Relaxed surfaces of Co3Ir7 (C2/m)

Miller indices refer to the conventional cell with roughly a = 13.7 Å, b = 3.8 Å, c = 5.4 Å, beta = 101.8°. A slab's termination, or an adsorbate's site, needn't be the most stable one. Unless it was free, the lattice is the bulk crystal's, which may come from another functional.

A (11-2) slab (24 Co and 56 Ir atoms), relaxed in r2SCAN:
80
Lattice="9.5769 0 0 -3.7348 12.8245 0 0 0 20.9387" pbc="T T F"
Ir 5.477 0.21 7.21
Ir 0.33 1.522 7.246
Ir 4.766 2.764 7.235
Ir 4.005 5.306 7.24
Ir 1.385 5.967 7.234
Ir -1.179 6.622 7.21
Ir 3.251 7.934 7.246
Ir -1.89 9.176 7.235
Ir -2.65 11.718 7.24
Ir 4.306 12.379 7.234
Co 2.894 0.798 7.278
Co 7.335 2.119 7.289
Co 2.162 3.427 7.318
Ir -0.368 4.021 7.278
Ir 6.565 4.677 7.256
Co 5.815 7.21 7.278
Co 0.679 8.531 7.289
Co 5.083 9.84 7.318
Ir 2.553 10.433 7.278
Ir -0.091 11.089 7.256
Ir 1.451 0.405 9.383
Ir 8.433 1.059 9.393
Ir 5.839 1.697 9.391
Ir 3.245 2.351 9.37
Co 0.673 2.961 9.374
Ir 7.705 3.637 9.397
Co 5.088 4.245 9.359
Ir 2.498 4.887 9.392
Co -0.039 5.561 9.354
Ir 6.966 6.18 9.4
Ir 4.372 6.817 9.383
Ir 1.777 7.471 9.393
Ir -0.817 8.109 9.391
Ir 6.166 8.763 9.37
Co 3.594 9.373 9.374
Ir 1.049 10.049 9.397
Co -1.567 10.658 9.359
Ir 5.419 11.299 9.392
Co 2.882 11.974 9.354
Ir 0.31 12.592 9.4
Ir 6.933 0.602 11.542
Ir 8.799 2.542 11.547
Ir 6.205 3.18 11.546
Ir 1.016 4.471 11.539
Ir 5.484 5.764 11.546
Ir 0.277 7.014 11.542
Ir 2.143 8.954 11.547
Ir -0.451 9.592 11.546
Ir 3.937 10.884 11.539
Ir -1.172 12.177 11.546
Co 4.388 1.278 11.565
Ir 1.815 1.888 11.568
Ir 3.609 3.834 11.555
Co 8.02 5.09 11.584
Co 2.893 6.406 11.58
Co 7.309 7.69 11.565
Ir 4.737 8.3 11.568
Ir 6.531 10.246 11.555
Co 1.365 11.502 11.584
Co 5.814 12.818 11.58
Co 2.899 0.812 13.621
Co 7.303 2.12 13.649
Co 5.82 7.224 13.621
Co 0.647 8.532 13.649
Ir 5.429 0.218 13.661
Ir 0.295 1.475 13.704
Ir 4.731 2.717 13.692
Co 2.167 3.441 13.66
Ir -0.416 4.029 13.729
Ir 6.597 4.684 13.705
Ir 3.976 5.345 13.698
Ir 1.417 5.975 13.682
Ir -1.227 6.63 13.661
Ir 3.216 7.887 13.704
Ir -1.925 9.13 13.692
Co 5.088 9.853 13.66
Ir 2.505 10.441 13.729
Ir -0.059 11.096 13.705
Ir -2.679 11.758 13.698
Ir 4.338 12.387 13.682

A (11-2) slab with O added as an adsorbate (24 Co, 56 Ir and 1 O atoms, net moment 0.6 μB), relaxed in r2SCAN with the first 40 atoms held:
81
Lattice="9.5769 0 0 -3.7348 12.8245 0 0 0 20.9387" pbc="T T F"
Ir 5.477 0.21 5.96
Co 2.894 0.798 6.028
Ir 0.33 1.522 5.996
Co 7.335 2.119 6.039
Ir 4.766 2.764 5.985
Ir -0.368 4.021 6.028
Ir 6.565 4.677 6.006
Ir 4.005 5.306 5.99
Ir 1.385 5.967 5.984
Ir -1.179 6.622 5.96
Co 5.815 7.21 6.028
Ir 3.251 7.934 5.996
Co 0.679 8.531 6.039
Ir -1.89 9.176 5.985
Ir 2.553 10.433 6.028
Ir -0.091 11.089 6.006
Ir -2.65 11.718 5.99
Ir 4.306 12.379 5.984
Co 2.162 3.427 6.068
Co 5.083 9.84 6.068
Ir 1.451 0.405 8.133
Ir 8.433 1.059 8.143
Ir 5.839 1.697 8.141
Ir 3.245 2.351 8.12
Co 0.673 2.961 8.124
Ir 7.705 3.637 8.147
Co 5.088 4.245 8.109
Ir 2.498 4.887 8.142
Co -0.039 5.561 8.104
Ir 6.966 6.18 8.15
Ir 4.372 6.817 8.133
Ir 1.777 7.471 8.143
Ir -0.817 8.109 8.141
Ir 6.166 8.763 8.12
Co 3.594 9.373 8.124
Ir 1.049 10.049 8.147
Co -1.567 10.658 8.109
Ir 5.419 11.299 8.142
Co 2.882 11.974 8.104
Ir 0.31 12.592 8.15
Ir 6.933 0.6 10.282
Co 4.395 1.276 10.316
Ir 1.806 1.895 10.309
Ir 8.798 2.542 10.294
Ir 6.19 3.18 10.294
Ir 3.607 3.833 10.321
Ir 1.018 4.473 10.304
Co 8.015 5.09 10.322
Ir 5.48 5.765 10.293
Co 2.885 6.403 10.329
Ir 0.273 7.017 10.285
Co 7.308 7.69 10.31
Ir 4.732 8.301 10.315
Ir 2.141 8.954 10.292
Ir -0.457 9.596 10.292
Ir 6.529 10.244 10.303
Ir 3.935 10.88 10.282
Co 1.357 11.497 10.333
Ir -1.172 12.191 10.313
Co 5.819 12.813 10.323
Ir 5.473 0.168 12.388
Ir 0.253 1.465 12.441
Co 7.295 2.132 12.39
Ir 6.584 4.675 12.442
Ir 3.978 5.396 12.437
Ir 1.399 5.989 12.434
Ir -1.232 6.633 12.403
Co 5.822 7.228 12.372
Co 0.64 8.536 12.399
Ir -1.94 9.129 12.439
Co 5.074 9.846 12.408
Ir -2.697 11.74 12.447
Ir 4.339 12.375 12.427
Co 2.856 0.769 12.464
Ir 4.816 2.727 12.528
Co 2.083 3.471 12.49
Ir -0.444 4.044 12.472
Ir 3.212 7.889 12.452
Ir 2.492 10.433 12.477
Ir -0.058 11.085 12.456
O 3.159 2.298 13.509

A (11-2) slab with O2H added as an adsorbate (24 Co, 1 H, 56 Ir and 2 O atoms, net moment 0.1 μB), relaxed in r2SCAN with the first 40 atoms held:
83
Lattice="9.5769 0 0 -3.7348 12.8245 0 0 0 20.9387" pbc="T T F"
Ir 5.477 0.21 5.96
Co 2.894 0.798 6.028
Ir 0.33 1.522 5.996
Co 7.335 2.119 6.039
Ir 4.766 2.764 5.985
Ir -0.368 4.021 6.028
Ir 6.565 4.677 6.006
Ir 4.005 5.306 5.99
Ir 1.385 5.967 5.984
Ir -1.179 6.622 5.96
Co 5.815 7.21 6.028
Ir 3.251 7.934 5.996
Co 0.679 8.531 6.039
Ir -1.89 9.176 5.985
Ir 2.553 10.433 6.028
Ir -0.091 11.089 6.006
Ir -2.65 11.718 5.99
Ir 4.306 12.379 5.984
Co 2.162 3.427 6.068
Co 5.083 9.84 6.068
Ir 1.451 0.405 8.133
Ir 8.433 1.059 8.143
Ir 5.839 1.697 8.141
Ir 3.245 2.351 8.12
Co 0.673 2.961 8.124
Ir 7.705 3.637 8.147
Co 5.088 4.245 8.109
Ir 2.498 4.887 8.142
Co -0.039 5.561 8.104
Ir 6.966 6.18 8.15
Ir 4.372 6.817 8.133
Ir 1.777 7.471 8.143
Ir -0.817 8.109 8.141
Ir 6.166 8.763 8.12
Co 3.594 9.373 8.124
Ir 1.049 10.049 8.147
Co -1.567 10.658 8.109
Ir 5.419 11.299 8.142
Co 2.882 11.974 8.104
Ir 0.31 12.592 8.15
Ir 6.931 0.605 10.293
Co 4.388 1.277 10.313
Ir 1.811 1.896 10.32
Ir 8.801 2.545 10.299
Ir 6.199 3.176 10.295
Ir 3.604 3.836 10.306
Ir 1.024 4.495 10.308
Co 8.016 5.077 10.323
Ir 5.481 5.761 10.286
Co 2.877 6.398 10.336
Ir 0.277 7.014 10.292
Co 7.31 7.702 10.304
Ir 4.733 8.303 10.307
Ir 2.134 8.948 10.314
Ir -0.45 9.598 10.297
Ir 6.528 10.253 10.298
Ir 3.936 10.888 10.282
Co 1.363 11.501 10.333
Ir -1.175 12.179 10.294
Co 5.817 12.822 10.326
Ir 5.421 0.213 12.409
Co 2.901 0.809 12.375
Co 7.302 2.123 12.398
Ir 4.711 2.711 12.437
Co 2.156 3.466 12.415
Ir 3.98 5.342 12.441
Ir -1.293 6.605 12.371
Co 5.816 7.225 12.371
Ir 3.332 7.912 12.428
Ir -1.943 9.124 12.433
Co 5.101 9.878 12.417
Ir -2.677 11.767 12.447
Ir 4.346 12.392 12.429
Ir 0.303 1.479 12.455
Ir -0.439 4.033 12.474
Ir 6.574 4.666 12.459
Ir 1.374 5.998 12.499
Co 0.621 8.54 12.54
Ir 2.516 10.471 12.466
Ir -0.052 11.08 12.456
O 1.349 7.36 14.041
H -0.409 7.213 14.779
O 0.474 7.088 15.183

A (11-2) slab with O2H added as an adsorbate (24 Co, 1 H, 56 Ir and 2 O atoms, net moment 1 μB), relaxed in r2SCAN with the first 40 atoms held:
83
Lattice="9.5769 0 0 -3.7348 12.8245 0 0 0 20.9387" pbc="T T F"
Ir 5.477 0.21 5.96
Co 2.894 0.798 6.028
Ir 0.33 1.522 5.996
Co 7.335 2.119 6.039
Ir 4.766 2.764 5.985
Ir -0.368 4.021 6.028
Ir 6.565 4.677 6.006
Ir 4.005 5.306 5.99
Ir 1.385 5.967 5.984
Ir -1.179 6.622 5.96
Co 5.815 7.21 6.028
Ir 3.251 7.934 5.996
Co 0.679 8.531 6.039
Ir -1.89 9.176 5.985
Ir 2.553 10.433 6.028
Ir -0.091 11.089 6.006
Ir -2.65 11.718 5.99
Ir 4.306 12.379 5.984
Co 2.162 3.427 6.068
Co 5.083 9.84 6.068
Ir 1.451 0.405 8.133
Ir 8.433 1.059 8.143
Ir 5.839 1.697 8.141
Ir 3.245 2.351 8.12
Co 0.673 2.961 8.124
Ir 7.705 3.637 8.147
Co 5.088 4.245 8.109
Ir 2.498 4.887 8.142
Co -0.039 5.561 8.104
Ir 6.966 6.18 8.15
Ir 4.372 6.817 8.133
Ir 1.777 7.471 8.143
Ir -0.817 8.109 8.141
Ir 6.166 8.763 8.12
Co 3.594 9.373 8.124
Ir 1.049 10.049 8.147
Co -1.567 10.658 8.109
Ir 5.419 11.299 8.142
Co 2.882 11.974 8.104
Ir 0.31 12.592 8.15
Ir 6.931 0.599 10.285
Co 4.386 1.272 10.318
Ir 1.82 1.884 10.312
Ir 8.802 2.543 10.287
Ir 6.215 3.184 10.286
Ir 3.616 3.841 10.308
Ir 1.013 4.486 10.284
Co 8.027 5.115 10.328
Ir 5.47 5.761 10.326
Co 2.894 6.395 10.347
Co 7.339 7.665 10.317
Ir 4.742 8.298 10.307
Ir 2.148 8.948 10.299
Ir -0.449 9.581 10.294
Ir 6.532 10.24 10.294
Ir 3.943 10.887 10.283
Co 1.367 11.507 10.324
Ir -1.172 12.171 10.286
Co 5.808 12.815 10.322
Ir 0.263 7.002 10.356
Ir 5.433 0.219 12.413
Co 2.895 0.802 12.363
Ir 0.293 1.479 12.447
Co 7.312 2.108 12.399
Ir 4.762 2.712 12.428
Co 2.186 3.374 12.379
Ir 6.594 4.673 12.434
Co 5.842 7.239 12.367
Ir 3.267 7.942 12.432
Co 0.653 8.551 12.374
Ir -1.943 9.147 12.426
Co 5.082 9.876 12.402
Ir -0.056 11.1 12.45
Ir -2.678 11.738 12.444
Ir 4.342 12.396 12.43
Ir -0.429 4.012 12.456
Ir 1.445 5.952 12.464
Ir 2.501 10.46 12.474
Ir 3.991 5.352 12.553
Ir -1.216 6.597 12.861
O 2.642 5.426 14.185
O -1.05 6.801 14.581
H 2.81 6.21 14.724

A (11-2) slab with O2H added as an adsorbate (24 Co, 1 H, 56 Ir and 2 O atoms, net moment 0.6 μB), relaxed in r2SCAN with the first 40 atoms held:
83
Lattice="9.5769 0 0 -3.7348 12.8245 0 0 0 20.9387" pbc="T T F"
Ir 5.477 0.21 5.96
Co 2.894 0.798 6.028
Ir 0.33 1.522 5.996
Co 7.335 2.119 6.039
Ir 4.766 2.764 5.985
Ir -0.368 4.021 6.028
Ir 6.565 4.677 6.006
Ir 4.005 5.306 5.99
Ir 1.385 5.967 5.984
Ir -1.179 6.622 5.96
Co 5.815 7.21 6.028
Ir 3.251 7.934 5.996
Co 0.679 8.531 6.039
Ir -1.89 9.176 5.985
Ir 2.553 10.433 6.028
Ir -0.091 11.089 6.006
Ir -2.65 11.718 5.99
Ir 4.306 12.379 5.984
Co 2.162 3.427 6.068
Co 5.083 9.84 6.068
Ir 1.451 0.405 8.133
Ir 8.433 1.059 8.143
Ir 5.839 1.697 8.141
Ir 3.245 2.351 8.12
Co 0.673 2.961 8.124
Ir 7.705 3.637 8.147
Co 5.088 4.245 8.109
Ir 2.498 4.887 8.142
Co -0.039 5.561 8.104
Ir 6.966 6.18 8.15
Ir 4.372 6.817 8.133
Ir 1.777 7.471 8.143
Ir -0.817 8.109 8.141
Ir 6.166 8.763 8.12
Co 3.594 9.373 8.124
Ir 1.049 10.049 8.147
Co -1.567 10.658 8.109
Ir 5.419 11.299 8.142
Co 2.882 11.974 8.104
Ir 0.31 12.592 8.15
Ir 6.927 0.613 10.289
Co 4.392 1.277 10.305
Ir 1.811 1.887 10.309
Ir 8.796 2.545 10.289
Ir 6.208 3.202 10.327
Ir 3.613 3.832 10.297
Ir 1.016 4.469 10.279
Co 7.993 5.073 10.348
Ir 5.509 5.77 10.343
Co 2.903 6.401 10.319
Ir 0.278 7.01 10.276
Co 7.311 7.692 10.311
Ir 4.726 8.302 10.308
Ir 2.144 8.956 10.29
Ir -0.465 9.592 10.291
Ir 6.527 10.245 10.32
Ir 3.935 10.886 10.301
Co 1.361 11.503 10.319
Ir -1.177 12.177 10.293
Co 5.805 12.818 10.329
Ir 5.422 0.215 12.4
Co 2.898 0.811 12.376
Co 7.302 2.11 12.401
Ir 4.672 2.701 12.434
Co 2.145 3.433 12.403
Ir 3.934 5.321 12.434
Ir 1.421 5.971 12.43
Ir -1.166 6.598 12.374
Ir 3.175 7.884 12.437
Co 0.636 8.54 12.391
Ir -0.072 11.085 12.44
Ir -2.678 11.806 12.434
Ir 4.321 12.4 12.432
Ir 0.295 1.474 12.451
Ir -0.39 4.022 12.464
Co 5.765 7.198 12.462
Ir -1.839 9.142 12.531
Co 5.005 9.884 12.491
Ir 2.478 10.458 12.472
Ir 6.584 4.675 12.562
O 6.081 8.715 13.514
O 6.577 4.596 14.522
H 7.419 4.905 14.881

A (11-2) slab with C added as an adsorbate (1 C, 24 Co and 56 Ir atoms, net moment 0.4 μB), relaxed in RPBE with the first 40 atoms held:
81
Lattice="9.6699 0 0 -3.7472 12.9416 0 0 0 20.9871" pbc="T T F"
Ir 7.067 0.633 5.974
Ir 1.886 1.906 6.018
Ir 8.895 2.57 6.002
Ir 6.306 3.204 5.978
Ir 3.672 3.868 5.975
Ir 1.084 4.532 5.954
Co 8.141 5.134 6.036
Ir 5.562 5.856 5.985
Co 2.956 6.459 6.039
Ir 0.359 7.104 5.974
Ir 4.847 8.377 6.018
Ir 2.186 9.041 6.002
Ir -0.402 9.675 5.978
Ir 6.633 10.339 5.975
Ir 4.045 11.003 5.954
Co 1.432 11.605 6.036
Ir -1.146 12.327 5.985
Co 5.917 12.93 6.039
Co 4.439 1.295 6.055
Co 7.401 7.766 6.055
Ir 5.54 0.215 8.134
Co 2.947 0.839 8.145
Co 7.404 2.136 8.135
Co 2.223 3.455 8.13
Ir 6.682 4.724 8.147
Ir -1.169 6.686 8.134
Co 5.908 7.31 8.145
Co 0.696 8.606 8.135
Co 5.185 9.925 8.13
Ir -0.026 11.195 8.147
Ir 0.375 1.516 8.163
Ir 4.789 2.777 8.153
Ir -0.366 4.082 8.172
Ir 4.069 5.382 8.157
Ir 1.45 6.032 8.154
Ir 3.336 7.987 8.163
Ir -1.92 9.248 8.153
Ir 2.595 10.553 8.172
Ir -2.64 11.853 8.157
Ir 4.412 12.503 8.154
Ir 1.476 0.415 10.332
Ir 8.526 1.065 10.325
Ir 5.907 1.736 10.348
Ir 3.301 2.374 10.322
Ir 7.797 3.675 10.346
Co 5.185 4.307 10.326
Ir 2.569 4.939 10.336
Co -0.023 5.606 10.348
Ir 4.436 6.879 10.346
Ir 1.818 7.542 10.325
Ir -0.799 8.196 10.337
Ir 6.254 8.838 10.309
Co 3.668 9.467 10.35
Ir 1.097 10.142 10.328
Co -1.52 10.781 10.347
Ir 5.513 11.403 10.319
Co 2.939 12.076 10.34
Ir 0.346 12.702 10.349
Co 0.704 2.99 10.354
Ir 7.05 6.224 10.361
Co -1.469 5.179 12.421
Co 2.885 6.5 12.44
Co -2.248 7.806 12.449
Co 1.444 11.627 12.428
Co 5.896 12.921 12.443
Ir 7.037 0.572 12.502
Co 4.453 1.233 12.452
Ir 1.827 1.895 12.536
Ir -0.733 2.561 12.513
Ir 1.027 4.54 12.471
Ir 0.318 7.073 12.497
Ir 4.799 8.425 12.533
Ir 2.213 9.06 12.508
Ir -0.421 9.718 12.505
Ir 6.661 10.355 12.485
Ir 3.999 11.01 12.463
Ir -1.177 12.28 12.509
Ir 6.355 3.17 12.585
Ir 3.613 3.852 12.563
Ir 5.572 5.92 12.583
C 5.175 4.32 13.604

A (11-2) slab (30 Co and 70 Ir atoms), relaxed in r2SCAN:
100
Lattice="9.5769 0 0 -3.7348 12.8245 0 0 0 23.1148" pbc="T T F"
Ir 5.483 0.203 7.22
Ir 4.768 2.769 7.24
Ir 4.013 5.306 7.241
Ir 1.389 5.961 7.233
Ir -1.173 6.615 7.22
Ir -1.888 9.182 7.24
Ir -2.643 11.719 7.241
Ir 4.31 12.373 7.233
Co 2.895 0.801 7.283
Ir 0.335 1.522 7.258
Co 7.328 2.118 7.279
Co 2.162 3.431 7.304
Ir -0.362 4.023 7.277
Ir 6.568 4.677 7.256
Co 5.816 7.214 7.283
Ir 3.256 7.934 7.258
Co 0.672 8.531 7.279
Co 5.083 9.844 7.304
Ir 2.559 10.435 7.277
Ir -0.087 11.089 7.256
Ir 1.452 0.404 9.377
Ir 8.432 1.063 9.379
Ir 5.844 1.697 9.367
Ir 3.245 2.344 9.35
Co 0.685 2.957 9.379
Ir 7.705 3.635 9.372
Co 5.094 4.25 9.386
Ir 2.498 4.881 9.371
Co -0.036 5.543 9.368
Ir 6.969 6.18 9.403
Ir 4.373 6.817 9.377
Ir 1.776 7.476 9.379
Ir -0.812 8.109 9.367
Ir 6.166 8.756 9.35
Co 3.606 9.369 9.379
Ir 1.049 10.047 9.372
Co -1.561 10.662 9.386
Ir 5.42 11.293 9.371
Co 2.886 11.955 9.368
Ir 0.313 12.592 9.403
Co 4.397 1.295 11.545
Ir 1.012 4.485 11.537
Co 7.318 7.707 11.545
Ir 3.933 10.897 11.537
Ir 6.925 0.608 11.552
Ir 1.814 1.884 11.578
Ir 8.799 2.538 11.559
Ir 6.202 3.185 11.557
Ir 3.605 3.831 11.556
Co 8.007 5.075 11.57
Ir 5.478 5.761 11.563
Co 2.874 6.391 11.557
Ir 0.269 7.02 11.552
Ir 4.735 8.296 11.578
Ir 2.143 8.951 11.559
Ir -0.454 9.597 11.557
Ir 6.526 10.243 11.556
Co 1.351 11.487 11.57
Ir -1.178 12.174 11.563
Co 5.795 12.803 11.557
Ir 5.434 0.189 13.712
Co 2.862 0.826 13.746
Ir 0.328 1.488 13.744
Co 7.309 2.12 13.728
Ir 4.699 2.734 13.743
Co 2.142 3.413 13.736
Ir 6.559 4.672 13.747
Ir 3.971 5.306 13.735
Ir 1.375 5.965 13.738
Ir -1.222 6.601 13.712
Co 5.783 7.238 13.746
Ir 3.249 7.901 13.744
Co 0.653 8.532 13.728
Ir -1.957 9.146 13.743
Co 5.063 9.825 13.736
Ir -0.097 11.085 13.747
Ir -2.684 11.718 13.735
Ir 4.296 12.377 13.738
Ir -0.418 4.025 13.764
Ir 2.503 10.438 13.764
Ir 3.188 2.346 15.838
Co 0.664 2.938 15.811
Co 5.075 4.251 15.836
Co -0.069 5.568 15.832
Ir 6.109 8.758 15.838
Co 3.585 9.35 15.811
Co -1.581 10.663 15.836
Co 2.853 11.98 15.832
Ir 1.438 0.409 15.882
Ir 8.39 1.063 15.874
Ir 5.835 1.692 15.858
Ir 7.636 3.6 15.875
Ir 2.491 4.847 15.857
Ir 6.921 6.167 15.895
Ir 4.359 6.821 15.882
Ir 1.735 7.475 15.874
Ir -0.821 8.104 15.858
Ir 0.98 10.012 15.875
Ir 5.412 11.26 15.857
Ir 0.265 12.579 15.895

A (510) slab (30 Co and 70 Ir atoms), relaxed in r2SCAN:
100
Lattice="10.6498 0 0 3.9335 11.5459 0 0 0 23.0872" pbc="T T F"
Ir 2.658 6.168 7.227
Ir 7.983 6.168 7.227
Ir 4.023 8.512 7.233
Ir 6.639 8.5 7.242
Ir 9.348 8.512 7.233
Ir 11.964 8.5 7.242
Ir 5.326 10.801 7.224
Ir 10.651 10.801 7.224
Co 2.73 1.619 7.263
Ir 5.326 1.552 7.254
Co 8.055 1.619 7.263
Ir 10.651 1.552 7.254
Ir 1.385 3.871 7.266
Ir 4.006 3.873 7.26
Ir 6.71 3.871 7.266
Ir 9.331 3.873 7.26
Co 5.332 6.2 7.255
Co 10.657 6.2 7.255
Co 8.001 10.786 7.289
Co 13.326 10.786 7.289
Ir 2.717 0.04 9.348
Ir 8.042 0.04 9.348
Co 2.716 4.66 9.346
Co 8.041 4.66 9.346
Ir 0.061 0.029 9.372
Ir 5.386 0.029 9.372
Ir 1.41 2.336 9.352
Co 4.019 2.327 9.37
Ir 6.735 2.336 9.352
Co 9.344 2.327 9.37
Ir 5.316 4.64 9.377
Ir 10.641 4.64 9.377
Ir 3.993 6.934 9.38
Ir 6.651 6.943 9.376
Ir 9.318 6.934 9.38
Ir 11.976 6.943 9.376
Co 5.337 9.277 9.355
Ir 7.996 9.266 9.376
Co 10.662 9.277 9.355
Ir 13.321 9.266 9.376
Co 1.391 0.81 11.544
Ir 4.054 0.81 11.544
Co 6.716 0.81 11.544
Ir 9.379 0.81 11.544
Ir 2.712 3.128 11.518
Ir 8.037 3.128 11.518
Co 4.059 5.401 11.543
Ir 6.735 5.447 11.537
Co 9.384 5.401 11.543
Ir 12.06 5.447 11.537
Ir 5.307 7.718 11.55
Ir 10.631 7.718 11.55
Co 2.658 7.765 11.544
Co 7.982 7.765 11.544
Ir 6.658 10.029 11.536
Ir 11.983 10.029 11.536
Ir 5.383 3.136 11.551
Ir 10.708 3.136 11.551
Ir 4.004 10.037 11.569
Ir 9.329 10.037 11.569
Ir 2.722 1.591 13.715
Ir 5.391 1.58 13.739
Ir 8.047 1.591 13.715
Ir 10.715 1.58 13.739
Co 1.379 3.888 13.732
Ir 4.045 3.899 13.711
Co 6.704 3.888 13.732
Ir 9.37 3.899 13.711
Ir 2.723 6.231 13.707
Ir 5.39 6.222 13.711
Ir 8.048 6.231 13.707
Ir 10.715 6.222 13.711
Co 4 8.505 13.741
Ir 6.725 8.525 13.71
Co 9.325 8.505 13.741
Ir 12.05 8.525 13.71
Ir 5.306 10.829 13.735
Co 8.022 10.838 13.717
Ir 10.631 10.829 13.735
Co 13.347 10.838 13.717
Co 0.053 0 15.824
Co 5.378 0 15.824
Ir 2.782 0.068 15.833
Ir 8.107 0.068 15.833
Co 4.04 2.379 15.798
Co 9.365 2.379 15.798
Ir 5.402 4.666 15.845
Ir 10.727 4.666 15.845
Co 6.71 6.966 15.832
Co 12.034 6.966 15.832
Ir 5.331 9.295 15.821
Ir 8.035 9.292 15.827
Ir 10.656 9.295 15.821
Ir 13.36 9.292 15.827
Ir 1.39 2.364 15.863
Ir 6.715 2.364 15.863
Ir 2.693 4.654 15.854
Ir 8.018 4.654 15.854
Ir 4.058 6.997 15.86
Ir 9.383 6.997 15.86

A (310) slab (24 Co and 56 Ir atoms), relaxed in r2SCAN:
80
Lattice="9.5769 0 0 -4.3742 9.71 0 0 0 25.2992" pbc="T T F"
Ir 1.782 0.796 7.34
Ir -0.405 5.651 7.34
Co 0.61 3.276 7.382
Co -1.577 8.131 7.382
Ir 8.807 1.163 7.859
Ir 7.718 3.55 7.851
Ir 6.62 6.018 7.859
Ir 5.531 8.405 7.851
Ir 6.258 1.42 8.372
Co 5.122 3.833 8.413
Ir 4.071 6.275 8.372
Co 2.935 8.688 8.413
Ir 3.649 1.703 8.835
Ir 1.462 6.558 8.835
Ir 2.592 4.103 8.876
Ir 0.405 8.958 8.876
Ir 1.067 2.034 9.515
Co 0.005 4.396 9.52
Ir -1.12 6.889 9.515
Co -2.182 9.251 9.52
Co 8.05 2.289 10.074
Ir 7.002 4.667 10.099
Co 5.863 7.144 10.074
Ir 4.815 9.522 10.099
Ir 6.619 0.133 10.64
Ir 4.432 4.988 10.64
Ir 5.523 2.551 10.653
Ir 3.336 7.406 10.653
Ir 4.008 0.42 11.157
Co 2.914 2.838 11.172
Ir 1.821 5.275 11.157
Co 0.727 7.693 11.172
Ir 1.419 0.697 11.819
Ir 0.31 3.124 11.801
Ir -0.768 5.552 11.819
Ir -1.877 7.979 11.801
Ir 8.405 1.01 12.379
Co 7.364 3.446 12.382
Ir 6.218 5.865 12.379
Co 5.177 8.301 12.382
Co 5.821 1.231 12.917
Ir 4.78 3.667 12.92
Co 3.633 6.086 12.917
Ir 2.593 8.522 12.92
Ir 3.298 1.553 13.499
Ir 2.188 3.98 13.48
Ir 1.11 6.409 13.499
Ir 0.001 8.835 13.48
Co 0.694 1.839 14.127
Ir -0.4 4.257 14.142
Co -1.493 6.694 14.127
Ir -2.587 9.112 14.142
Ir 7.661 2.126 14.647
Ir 5.474 6.981 14.647
Ir 6.565 4.545 14.66
Ir 4.378 9.4 14.66
Ir 6.183 0.01 15.2
Co 5.134 2.388 15.225
Ir 3.996 4.865 15.2
Co 2.947 7.243 15.225
Co 3.603 0.282 15.779
Ir 2.541 2.643 15.784
Co 1.416 5.137 15.779
Ir 0.354 7.498 15.784
Ir 1.016 0.575 16.424
Ir -1.171 5.43 16.424
Ir -0.042 2.975 16.464
Ir -2.229 7.83 16.464
Co 8.063 0.844 16.886
Ir 6.927 3.258 16.927
Co 5.876 5.699 16.886
Ir 4.74 8.113 16.927
Ir 5.467 1.128 17.448
Ir 4.378 3.515 17.44
Ir 3.28 5.983 17.448
Ir 2.19 8.37 17.44
Co 2.998 1.401 17.917
Co 0.811 6.256 17.917
Ir 1.826 3.881 17.959
Ir -0.361 8.736 17.959

A (201) slab (12 Co and 28 Ir atoms, net moment 0.2 μB), relaxed in r2SCAN with the first 20 atoms held:
40
Lattice="3.777 0 0 1.8885 9.4475 0 0 0 27.5009" pbc="T T F"
Ir 1.889 0.04 10.931
Ir 3.777 1.893 10.905
Ir 1.889 3.834 11.01
Ir 3.777 5.687 10.983
Ir 1.889 7.587 10.957
Co 3.777 0.032 12.83
Ir 1.889 1.911 12.808
Co 3.777 3.764 12.846
Co 1.889 5.748 12.814
Ir 3.777 7.601 12.851
Ir 3.777 5.678 14.65
Ir 1.889 0.025 14.728
Ir 3.777 1.925 14.702
Ir 1.889 3.825 14.676
Ir 1.889 7.62 14.755
Co 3.777 0.086 16.559
Ir 1.889 1.939 16.596
Co 3.777 3.818 16.575
Ir 1.889 5.697 16.553
Co 3.777 7.55 16.591
Ir 1.889 7.589 7.242
Ir 1.889 0.078 7.324
Ir 3.777 1.875 7.314
Ir 1.888 3.806 7.265
Ir 3.777 5.689 7.258
Co 1.889 1.948 9.041
Co 1.889 5.714 9.023
Ir 3.777 3.807 9.086
Ir 3.777 7.576 9.054
Co 1.888 9.446 9.067
Ir 1.888 0.019 18.411
Ir 1.888 7.612 18.425
Ir 3.777 1.946 18.54
Ir 1.888 3.815 18.514
Ir 3.777 5.715 18.461
Co 3.777 3.851 20.242
Co 3.777 7.602 20.248
Ir 3.777 0.008 20.256
Co 1.888 1.885 20.273
Ir 1.888 5.747 20.283

A (100) slab (12 Co and 28 Ir atoms), relaxed in r2SCAN:
40
Lattice="3.777 0 0 0 10.6498 0 0 0 26.3179" pbc="T T F"
Ir 1.889 1.14 7.29
Co 1.889 3.804 7.347
Ir 1.889 6.465 7.29
Co 1.889 9.128 7.347
Ir 0 2.476 8.447
Ir 0 5.147 8.441
Ir 0 7.801 8.447
Ir 0 10.472 8.441
Co 1.889 1.159 9.871
Ir 1.889 3.816 9.871
Co 1.889 6.484 9.871
Ir 1.889 9.141 9.871
Ir 0 2.475 11.192
Ir 0 5.154 11.174
Ir 0 7.8 11.192
Ir 0 10.479 11.174
Ir 1.889 1.172 12.518
Co 1.889 3.796 12.468
Ir 1.889 6.497 12.518
Co 1.889 9.121 12.468
Ir 0 5.063 13.8
Ir 0 10.388 13.8
Co 0 2.439 13.85
Co 0 7.764 13.85
Ir 1.889 1.081 15.144
Ir 1.889 3.76 15.126
Ir 1.889 6.406 15.144
Ir 1.889 9.085 15.126
Ir 0 2.419 16.447
Co 0 5.076 16.447
Ir 0 7.744 16.447
Co 0 10.401 16.447
Ir 1.889 1.088 17.877
Ir 1.889 3.759 17.87
Ir 1.889 6.413 17.877
Ir 1.889 9.084 17.87
Co 0 2.432 18.971
Ir 0 5.095 19.028
Co 0 7.756 18.971
Ir 0 10.42 19.028
